Relaxed structures from a DFT study of the C11b WSi2(110) / 7 atomic planes of Ti-terminated rock-salt TiN(111) / C11b WSi2(110) junction

They can include metastable forms and reference structures, such as a clean host or a free molecule. Learned potentials proposed many of the starting structures, and made any amorphous part.

The stack (21 N, 60 Si, 28 Ti and 30 W atoms), relaxed in r2SCAN under constraints:
139
Lattice="7.8417 0 0 -3.9209 6.8275 0 0 0 44" pbc="T T F"
Si 1.294 0 6.5
W 3.921 0 6.5
Si 6.548 0 6.5
W 0 2.276 6.5
Si 2.627 2.276 6.5
Si 5.215 2.276 6.5
Si -1.294 4.552 6.5
Si 1.294 4.552 6.5
W 3.921 4.552 6.5
W 0 0 8.768
Si 2.627 0 8.768
Si 5.215 0 8.768
Si -1.294 2.276 8.768
Si 1.294 2.276 8.768
W 3.921 2.276 8.768
W 0 4.552 8.768
Si 2.627 4.552 8.768
Si 5.215 4.552 8.768
W 3.92 0.003 11.025
W 0.003 2.273 11.022
Si 2.616 2.277 11.026
Si 5.217 2.274 11.025
Si -1.297 4.555 11.042
Si 1.3 4.555 11.044
W 3.92 4.55 11.026
Si -2.622 6.824 11.041
Si 2.626 6.823 11.044
Si -1.284 2.287 13.26
Si 1.307 2.271 13.328
W 3.905 2.267 13.267
Si 2.607 4.548 13.334
W 0.005 4.558 13.281
Si 5.216 4.558 13.311
W -3.919 6.825 13.303
Si -1.308 6.818 13.337
Si 1.31 6.822 13.309
Si 5.247 2.279 15.366
W -0.028 2.338 15.506
W 3.886 4.491 15.52
W 0.061 6.811 15.518
Si 6.609 0.085 15.598
Si 2.637 2.16 15.611
Si -1.364 4.575 15.589
Si 1.284 4.547 15.698
Si -2.624 6.826 15.75
Ti 5.202 2.313 17.841
Ti 2.939 0.395 17.946
Ti 0.187 1.272 17.934
Ti 2.38 3.321 17.874
Ti -0.332 4.283 17.918
Ti 4.704 5.264 17.935
Ti 1.848 6.14 17.88
N 6.323 0.992 19.029
N 3.533 2.006 19.046
N -2.045 3.93 19.04
N 0.729 2.934 19.07
N 3.004 4.91 19.072
N 0.163 5.912 19.074
N 1.303 0.035 19.159
Ti 4.664 0.688 20.256
Ti 1.868 1.67 20.283
Ti -0.959 2.629 20.257
Ti 4.106 3.602 20.252
Ti 1.293 4.588 20.275
Ti -1.509 5.55 20.285
Ti 3.532 6.545 20.283
N 2.978 0.365 21.537
N 0.17 1.332 21.532
N 5.217 2.309 21.529
N 2.423 3.285 21.526
N -0.385 4.253 21.521
N 4.659 5.231 21.537
N 1.855 6.214 21.521
Ti 1.3 0.03 22.783
Ti 6.329 1.016 22.805
Ti 3.552 1.989 22.8
Ti 0.725 2.948 22.774
Ti -2.07 3.929 22.802
Ti 2.982 4.9 22.775
Ti 0.181 5.895 22.773
N 1.29 4.583 23.898
N 4.638 0.688 24.017
N 1.864 1.683 23.987
N -0.939 2.611 24.012
N 4.111 3.626 24.029
N -1.491 5.533 23.984
N 3.51 6.535 23.985
Ti 2.925 0.334 25.14
Ti 2.407 3.345 25.123
Ti -0.346 4.222 25.111
Ti 1.81 6.182 25.123
Ti 0.213 1.297 25.183
Ti 5.233 2.304 25.216
Ti 4.666 5.305 25.177
Si 1.297 4.619 27.307
Si 1.309 0.07 27.359
Si -0.044 2.457 27.446
Si 3.958 0.043 27.468
W 6.549 0.127 27.537
Si 3.826 4.533 27.459
W -1.388 4.634 27.539
W 2.622 2.28 27.552
Si 5.188 2.339 27.691
Si -0.014 0.07 29.724
Si 5.219 0.059 29.746
Si 1.286 2.346 29.729
Si -2.637 4.623 29.748
Si -0.02 4.627 29.72
W 2.589 0.06 29.776
Si 3.877 2.33 29.797
W -1.312 2.35 29.79
W 2.592 4.62 29.755
Si 1.293 0.062 32.013
Si 3.89 0.062 32.015
W 6.515 0.067 32.031
Si -0.022 2.34 32.031
W 2.59 2.344 32.035
Si 5.217 2.343 32.032
W -1.327 4.613 32.032
Si 1.294 4.62 32.016
Si 3.888 4.621 32.013
Si -0.034 0.065 34.289
W 2.593 0.065 34.289
Si 5.22 0.065 34.289
W -1.328 2.341 34.289
Si 1.299 2.341 34.289
Si 3.887 2.341 34.289
Si -2.622 4.616 34.289
Si -0.034 4.616 34.289
W 2.593 4.616 34.289
Si 1.299 0.065 36.557
Si 3.887 0.065 36.557
W 6.514 0.065 36.557
Si -0.034 2.341 36.557
W 2.593 2.341 36.557
Si 5.22 2.341 36.557
W -1.328 4.616 36.557
Si 1.299 4.616 36.557
Si 3.887 4.616 36.557

The stack (21 N, 60 Si, 28 Ti and 30 W atoms), relaxed in r2SCAN under constraints:
139
Lattice="7.8417 0 0 -3.9209 6.8275 0 0 0 44" pbc="T T F"
Si 1.294 0 6.5
W 3.921 0 6.5
Si 6.548 0 6.5
W 0 2.276 6.5
Si 2.627 2.276 6.5
Si 5.215 2.276 6.5
Si -1.294 4.552 6.5
Si 1.294 4.552 6.5
W 3.921 4.552 6.5
W 0 0 8.768
Si 2.627 0 8.768
Si 5.215 0 8.768
Si -1.294 2.276 8.768
Si 1.294 2.276 8.768
W 3.921 2.276 8.768
W 0 4.552 8.768
Si 2.627 4.552 8.768
Si 5.215 4.552 8.768
Si 6.536 0 11.026
W -0.002 2.274 11.026
Si 2.623 2.278 11.042
Si 5.22 2.278 11.043
Si -1.295 4.547 11.043
Si 1.299 4.548 11.041
W 3.92 4.554 11.025
Si -2.625 6.825 11.025
W 0.003 6.824 11.022
Si 2.637 0.009 13.259
Si 1.294 2.28 13.311
W 3.925 2.279 13.282
Si 6.528 2.27 13.333
W 0.002 4.547 13.303
Si 2.613 4.539 13.336
Si 5.231 4.544 13.309
Si 1.307 6.821 13.328
W 3.904 6.816 13.267
Si -2.595 6.826 15.365
W 3.893 0.059 15.506
W -0.036 2.21 15.52
W 3.981 4.528 15.517
Si 2.556 2.294 15.587
Si -1.232 4.633 15.6
Si 2.638 6.707 15.611
Si 5.205 2.265 15.699
Si 1.297 4.545 15.748
Ti 1.281 0.024 17.837
Ti 6.302 1.04 17.877
Ti 3.591 1.993 17.916
Ti 0.785 2.977 17.935
Ti -2.075 3.853 17.878
Ti 2.942 4.937 17.95
Ti 0.184 5.813 17.937
N 1.874 1.642 19.038
N -1.518 5.532 19.033
N 3.534 6.544 19.046
N 4.654 0.649 19.071
N -0.918 2.624 19.077
N 4.085 3.624 19.079
N 1.302 4.575 19.156
Ti 0.185 1.31 20.246
Ti 2.966 0.351 20.251
Ti 5.212 2.301 20.294
Ti 2.409 3.264 20.28
Ti -0.389 4.253 20.284
Ti 4.672 5.227 20.263
Ti 1.865 6.207 20.285
N 1.3 0.016 21.522
N 6.345 0.998 21.53
N 3.542 1.97 21.527
N 0.73 2.942 21.536
N -2.067 3.921 21.535
N 2.981 4.895 21.534
N 0.173 5.876 21.532
Ti 4.653 0.667 22.791
Ti 1.866 1.637 22.751
Ti -0.951 2.619 22.795
Ti 4.097 3.606 22.792
Ti 1.302 4.565 22.799
Ti -1.499 5.535 22.789
Ti 3.538 6.525 22.796
N 3.005 0.353 23.996
N 0.166 1.285 23.989
N 5.217 2.298 23.995
N 2.395 3.29 23.992
N -0.397 4.235 24.003
N 4.663 5.216 23.999
N 1.86 6.194 23.966
Ti 1.339 0.025 25.123
Ti 3.521 2.021 25.118
Ti 0.715 2.892 25.117
Ti 0.222 5.864 25.138
Ti 6.304 0.935 25.177
Ti -2.082 3.919 25.243
Ti 2.956 4.945 25.175
Si 1.847 1.61 27.3
Si -0.694 1.724 27.442
Si 3.231 3.783 27.43
Si -0.823 6.153 27.443
Si 1.842 6.156 27.394
W 4.53 1.581 27.536
W 0.55 3.945 27.549
W -3.406 6.117 27.533
Si -2.037 3.891 27.708
W 0.56 1.608 29.745
Si 3.169 1.597 29.715
Si 5.787 1.604 29.746
Si 1.869 3.878 29.725
Si -2.068 6.17 29.742
Si 3.167 6.16 29.726
Si -0.723 3.895 29.801
W 4.462 3.877 29.79
W 0.562 6.166 29.767
Si -0.735 1.602 32.011
Si 1.858 1.603 32.012
W 4.48 1.609 32.028
Si -2.065 3.881 32.031
W 0.563 3.879 32.031
Si 3.175 3.882 32.032
W -3.363 6.157 32.028
Si -0.738 6.161 32.015
Si 1.858 6.161 32.01
W 0.561 1.602 34.286
Si 3.188 1.602 34.286
Si 5.776 1.602 34.286
Si -0.733 3.878 34.286
Si 1.855 3.878 34.286
W 4.482 3.878 34.286
Si -2.066 6.154 34.286
W 0.561 6.154 34.286
Si 3.188 6.154 34.286
Si -0.733 1.602 36.554
Si 1.855 1.602 36.554
W 4.482 1.602 36.554
Si -2.066 3.878 36.554
W 0.561 3.878 36.554
Si 3.188 3.878 36.554
W -3.36 6.154 36.554
Si -0.733 6.154 36.554
Si 1.855 6.154 36.554

The stack (21 N, 60 Si, 28 Ti and 30 W atoms), relaxed in r2SCAN under constraints:
139
Lattice="7.8417 0 0 -3.9209 6.8275 0 0 0 44" pbc="T T F"
Si 1.294 0 6.5
W 3.921 0 6.5
Si 6.548 0 6.5
W 0 2.276 6.5
Si 2.627 2.276 6.5
Si 5.215 2.276 6.5
Si -1.294 4.552 6.5
Si 1.294 4.552 6.5
W 3.921 4.552 6.5
W 0 0 8.768
Si 2.627 0 8.768
Si 5.215 0 8.768
Si -1.294 2.276 8.768
Si 1.294 2.276 8.768
W 3.921 2.276 8.768
W 0 4.552 8.768
Si 2.627 4.552 8.768
Si 5.215 4.552 8.768
Si 1.296 -0.001 11.023
Si 6.536 0.001 11.022
W -0.002 2.276 11.026
Si 2.623 2.279 11.04
Si 5.219 2.28 11.045
Si -1.295 4.548 11.043
Si 1.299 4.549 11.043
W 3.92 4.555 11.027
W 0.004 6.825 11.023
Si 2.641 0.012 13.254
Si 1.295 2.286 13.312
W 3.925 2.282 13.288
Si 6.53 2.276 13.327
Si 2.611 4.54 13.339
Si 5.229 4.547 13.308
W 0.002 4.551 13.31
Si 1.311 6.822 13.33
W 3.904 6.821 13.264
Si 1.326 0.006 15.345
W 3.914 0.058 15.507
W -0.044 2.23 15.52
W 3.973 4.522 15.517
Si 2.54 2.268 15.614
Si -1.252 4.665 15.614
Si 2.673 6.722 15.622
Si 5.205 2.269 15.659
Si 1.289 4.553 15.753
Ti 1.28 0.025 17.811
Ti 6.321 1.053 17.878
Ti 3.584 1.966 17.916
Ti 0.783 2.959 17.924
Ti -2.097 3.866 17.876
Ti 2.963 4.953 17.936
Ti 0.158 5.824 17.939
N 2.966 0.341 19.05
N 0.187 1.322 19.057
N 5.223 2.298 19.086
N 2.446 3.285 19.059
N -0.391 4.215 19.064
N 4.661 5.232 19.052
N 1.836 6.222 19.06
Ti 4.666 0.669 20.26
Ti 1.865 1.639 20.269
Ti -0.941 2.628 20.258
Ti 4.101 3.6 20.257
Ti 1.306 4.572 20.309
Ti -1.513 5.555 20.252
Ti 3.536 6.531 20.255
N 1.298 0.026 21.514
N 6.342 0.996 21.523
N 3.54 1.979 21.52
N 0.742 2.948 21.529
N -2.052 3.926 21.522
N 2.981 4.901 21.522
N 0.171 5.876 21.521
Ti 4.655 5.23 22.734
Ti 2.981 0.346 22.785
Ti 0.175 1.336 22.774
Ti 5.216 2.305 22.783
Ti 2.425 3.271 22.788
Ti -0.367 4.248 22.791
Ti 1.86 6.202 22.786
N 4.659 0.677 23.957
N 1.853 1.652 23.987
N -0.926 2.634 23.993
N 4.125 3.58 23.983
N 1.3 4.571 23.991
N -1.49 5.587 23.979
N 3.516 6.517 23.984
Ti 1.257 0.016 25.119
Ti 6.298 1.009 25.127
Ti -2.039 3.978 25.104
Ti 2.998 4.849 25.107
Ti 3.561 1.922 25.165
Ti 0.759 2.95 25.232
Ti 0.216 5.936 25.167
Si 4.674 5.249 27.29
Si 4.679 0.706 27.385
Si 7.344 0.708 27.428
Si 3.291 3.081 27.422
Si -0.626 5.137 27.43
W 2.086 0.745 27.523
W 5.97 2.917 27.536
W 1.99 5.28 27.526
Si 0.716 2.969 27.698
Si 0.747 0.689 29.731
Si 3.355 0.698 29.716
Si 4.652 2.98 29.714
W -1.88 5.251 29.734
Si 0.735 5.255 29.736
Si 3.353 5.262 29.704
W 5.96 0.693 29.755
Si -0.598 2.963 29.789
W 2.059 2.981 29.779
W 2.045 0.698 32.017
Si 4.666 0.694 31.998
Si 7.262 0.694 32.004
Si 0.747 2.974 32.02
Si 3.349 2.973 32.021
W 5.961 2.976 32.02
W 2.045 5.246 32.016
Si -0.582 5.253 32
Si 4.666 5.252 32.001
Si 0.75 0.697 34.275
Si 3.339 0.697 34.275
W 5.965 0.697 34.275
Si -0.582 2.973 34.275
W 2.045 2.973 34.275
Si 4.671 2.973 34.275
W -1.876 5.249 34.275
Si 0.75 5.249 34.275
Si 3.339 5.249 34.275
W 2.045 0.697 36.543
Si 4.671 0.697 36.543
Si 7.259 0.697 36.543
Si 0.75 2.973 36.543
Si 3.339 2.973 36.543
W 5.965 2.973 36.543
Si -0.582 5.249 36.543
W 2.045 5.249 36.543
Si 4.671 5.249 36.543

One of the parted halves (21 N, 30 Si, 28 Ti and 15 W atoms), relaxed in r2SCAN with the first 18 atoms held:
94
Lattice="7.8417 0 0 -3.9209 6.8275 0 0 0 44" pbc="T T F"
Si 1.294 0 6.5
W 3.921 0 6.5
Si 6.548 0 6.5
W 0 2.276 6.5
Si 2.627 2.276 6.5
Si 5.215 2.276 6.5
Si -1.294 4.552 6.5
Si 1.294 4.552 6.5
W 3.921 4.552 6.5
W 0 0 8.768
Si 2.627 0 8.768
Si 5.215 0 8.768
Si -1.294 2.276 8.768
Si 1.294 2.276 8.768
W 3.921 2.276 8.768
W 0 4.552 8.768
Si 2.627 4.552 8.768
Si 5.215 4.552 8.768
Si 1.296 -0.001 11.024
Si 6.536 0.001 11.022
W -0.002 2.275 11.026
Si 2.623 2.279 11.04
Si 5.219 2.279 11.046
Si -1.295 4.548 11.044
Si 1.299 4.549 11.043
W 3.92 4.555 11.027
W 0.004 6.825 11.023
Si 2.64 0.011 13.254
Si 1.294 2.286 13.312
W 3.924 2.282 13.288
Si 6.53 2.276 13.328
Si 2.61 4.541 13.34
Si 5.228 4.547 13.309
W 0.001 4.551 13.309
Si 1.311 6.822 13.331
W 3.904 6.82 13.264
Si 1.326 0.006 15.346
W 3.912 0.059 15.507
W -0.045 2.23 15.52
W 3.972 4.522 15.519
Si 2.539 2.267 15.612
Si -1.253 4.666 15.615
Si 2.675 6.722 15.627
Si 5.203 2.269 15.662
Si 1.287 4.552 15.752
Ti 1.272 0.026 17.812
Ti 6.311 1.052 17.878
Ti 3.581 1.97 17.916
Ti 0.779 2.961 17.927
Ti -2.1 3.87 17.878
Ti 2.957 4.957 17.935
Ti 0.152 5.828 17.936
N 2.961 0.341 19.056
N 0.181 1.325 19.06
N 5.215 2.301 19.092
N 2.441 3.29 19.064
N -0.398 4.218 19.068
N 4.652 5.234 19.061
N 1.833 6.225 19.07
Ti 4.66 0.672 20.265
Ti 1.863 1.643 20.262
Ti -0.949 2.627 20.258
Ti 4.092 3.604 20.267
Ti 1.297 4.574 20.303
Ti -1.517 5.556 20.258
Ti 3.533 6.54 20.262
N 1.295 0.025 21.514
N 6.334 1 21.523
N 3.533 1.979 21.521
N 0.737 2.95 21.521
N -2.063 3.929 21.519
N 2.975 4.909 21.523
N 0.169 5.878 21.52
Ti 2.972 0.351 22.781
Ti 0.176 1.329 22.777
Ti 5.215 2.302 22.785
Ti 2.416 3.281 22.79
Ti -0.386 4.252 22.787
Ti 4.654 5.23 22.778
Ti 1.852 6.205 22.789
N 4.654 0.678 24
N 1.856 1.653 23.997
N -0.944 2.627 23.999
N 4.097 3.606 24.001
N 1.295 4.579 24.002
N -1.506 5.555 23.997
N 3.537 6.531 23.996
Ti 1.296 0.029 25.122
Ti 6.339 1.003 25.119
Ti 3.536 1.979 25.118
Ti 0.736 2.953 25.121
Ti -2.064 3.933 25.116
Ti 2.977 4.907 25.121
Ti 0.176 5.881 25.121

One of the parted halves (21 N, 30 Si, 28 Ti and 15 W atoms, net moment 4.3 μB), relaxed in r2SCAN with the first 18 atoms held:
94
Lattice="7.8417 0 0 -3.9209 6.8275 0 0 0 44" pbc="T T F"
Si 1.294 0 6.5
W 3.921 0 6.5
Si 6.548 0 6.5
W 0 2.276 6.5
Si 2.627 2.276 6.5
Si 5.215 2.276 6.5
Si -1.294 4.552 6.5
Si 1.294 4.552 6.5
W 3.921 4.552 6.5
W 0 0 8.768
Si 2.627 0 8.768
Si 5.215 0 8.768
Si -1.294 2.276 8.768
Si 1.294 2.276 8.768
W 3.921 2.276 8.768
W 0 4.552 8.768
Si 2.627 4.552 8.768
Si 5.215 4.552 8.768
Si 1.296 -0.001 11.024
Si 6.536 0.001 11.023
W -0.002 2.275 11.026
Si 2.623 2.279 11.04
Si 5.219 2.279 11.045
Si -1.295 4.548 11.044
Si 1.299 4.549 11.043
W 3.92 4.555 11.027
W 0.004 6.825 11.023
Si 2.64 0.012 13.254
Si 1.295 2.286 13.313
W 3.925 2.282 13.288
Si 6.53 2.276 13.328
Si 2.611 4.541 13.34
Si 5.228 4.547 13.309
W 0.001 4.551 13.309
Si 1.311 6.822 13.331
W 3.905 6.82 13.265
Si 1.327 0.006 15.348
W 3.913 0.058 15.507
W -0.043 2.231 15.521
W 3.972 4.522 15.519
Si 2.541 2.268 15.611
Si -1.252 4.664 15.612
Si 2.675 6.723 15.627
Si 5.204 2.269 15.662
Si 1.288 4.552 15.753
Ti 1.275 0.029 17.814
Ti 6.314 1.054 17.88
Ti 3.582 1.972 17.917
Ti 0.781 2.963 17.929
Ti -2.098 3.872 17.879
Ti 2.96 4.959 17.937
Ti 0.155 5.83 17.937
N 2.963 0.343 19.056
N 0.183 1.327 19.059
N 5.217 2.303 19.091
N 2.443 3.292 19.063
N -0.396 4.221 19.067
N 4.655 5.236 19.06
N 1.835 6.228 19.069
Ti 4.662 0.674 20.264
Ti 1.865 1.646 20.261
Ti -0.947 2.63 20.257
Ti 4.094 3.606 20.265
Ti 1.299 4.577 20.3
Ti -1.514 5.558 20.257
Ti 3.536 6.542 20.261
N 1.297 0.028 21.518
N 6.336 1.002 21.527
N 3.535 1.982 21.525
N 0.74 2.952 21.525
N -2.061 3.931 21.524
N 2.978 4.911 21.527
N 0.172 5.88 21.524
Ti 2.975 0.353 22.78
Ti 0.179 1.33 22.777
Ti 5.217 2.304 22.785
Ti 2.418 3.283 22.79
Ti -0.383 4.254 22.787
Ti 4.656 5.233 22.777
Ti 1.855 6.207 22.789
N 4.657 0.68 23.999
N 1.858 1.654 23.996
N -0.942 2.629 23.998
N 4.1 3.608 24
N 1.297 4.581 24
N -1.504 5.557 23.996
N 3.54 6.533 23.996
Ti 1.299 0.031 25.128
Ti 6.342 1.006 25.126
Ti 3.539 1.98 25.125
Ti 0.739 2.955 25.127
Ti -2.061 3.934 25.123
Ti 2.98 4.908 25.127
Ti 0.179 5.883 25.127

One of the parted halves (30 Si and 15 W atoms), relaxed in r2SCAN with the first 18 atoms held:
45
Lattice="7.8417 0 0 -3.9209 6.8275 0 0 0 44" pbc="T T F"
Si 0.75 0.697 34.275
Si 3.339 0.697 34.275
W 5.965 0.697 34.275
Si -0.582 2.973 34.275
W 2.045 2.973 34.275
Si 4.671 2.973 34.275
W -1.876 5.249 34.275
Si 0.75 5.249 34.275
Si 3.339 5.249 34.275
W 2.045 0.697 36.543
Si 4.671 0.697 36.543
Si 7.259 0.697 36.543
Si 0.75 2.973 36.543
Si 3.339 2.973 36.543
W 5.965 2.973 36.543
Si -0.582 5.249 36.543
W 2.045 5.249 36.543
Si 4.671 5.249 36.543
Si 4.702 0.699 27.44
Si 7.232 0.699 27.44
Si 0.781 2.975 27.44
Si 3.311 2.975 27.44
Si -0.61 5.251 27.44
Si 4.702 5.251 27.44
W 2.046 0.699 27.595
W 5.967 2.975 27.595
W 2.046 5.251 27.595
Si 0.749 0.699 29.721
Si 3.342 0.699 29.721
Si -0.579 2.975 29.721
Si 4.669 2.975 29.721
Si 0.749 5.251 29.721
Si 3.342 5.251 29.721
W 5.966 0.699 29.774
W 2.045 2.975 29.774
W -1.876 5.251 29.775
W 2.045 0.698 32.022
Si 4.663 0.698 32.006
Si 7.269 0.698 32.006
Si 0.742 2.974 32.006
Si 3.348 2.974 32.006
W 5.966 2.974 32.022
Si -0.573 5.25 32.006
W 2.045 5.25 32.022
Si 4.663 5.25 32.006
